Relaxed crystal structures

LiTiPd6 (P4/mmm), relaxed in r2SCAN:
{"group": "P4/mmm", "cell": {"a": 5.523, "c": 3.826}, "sites": [["Li", "1a", 0, 0, 0], ["Ti", "1c", 0.5, 0.5, 0], ["Pd", "2f", 0, 0.5, 0], ["Pd", "4k", 0.2527, 0.2527, 0.5]]}

La3As2Te (P-3m1), relaxed in r2SCAN:
{"group": "P-3m1", "cell": {"a": 4.428, "c": 11.03}, "sites": [["La", "1a", 0, 0, 0], ["La", "2d", "1/3", "2/3", 0.309], ["As", "2d", "1/3", "2/3", 0.8377], ["Te", "1b", 0, 0, 0.5]]}

Rh2ZrSi (Pnma), relaxed in r2SCAN:
{"group": "Pnma", "cell": {"a": 6.662, "b": 6.983, "c": 5.282}, "sites": [["Rh", "8d", 0.1839, 0.0479, 0.6108], ["Zr", "4c", 0.0179, 0.25, 0.1244], ["Si", "4c", 0.3886, 0.25, 0.8781]]}

LiTiPd6 (Fm-3m), relaxed in r2SCAN:
{"group": "Fm-3m", "cell": {"a": 7.75}, "sites": [["Li", "4a", 0, 0, 0], ["Ti", "4b", 0.5, 0.5, 0.5], ["Pd", "24d", 0, 0.25, 0.25]]}

Pd (Fm-3m), relaxed in PBEsol:
{"group": "Fm-3m", "cell": {"a": 3.875}, "sites": [["Pd", "4a", 0, 0, 0]]}

La3As2Te (C2/m), relaxed in r2SCAN:
{"group": "C2/m", "cell": {"a": 7.701, "b": 13.326, "c": 7.727, "beta": 109.37}, "sites": [["La", "4i", 0.2694, 0, 0.2644], ["La", "8j", 0.2486, 0.3401, 0.266], ["As", "2b", 0, 0.5, 0], ["As", "2c", 0, 0, 0.5], ["As", "4h", 0, 0.3304, 0.5], ["Te", "4g", 0, 0.1664, 0]]}

ZrNbRh6 (Fm-3m), relaxed in r2SCAN:
{"group": "Fm-3m", "cell": {"a": 7.792}, "sites": [["Zr", "4a", 0, 0, 0], ["Nb", "4b", 0.5, 0.5, 0.5], ["Rh", "24d", 0, 0.25, 0.25]]}
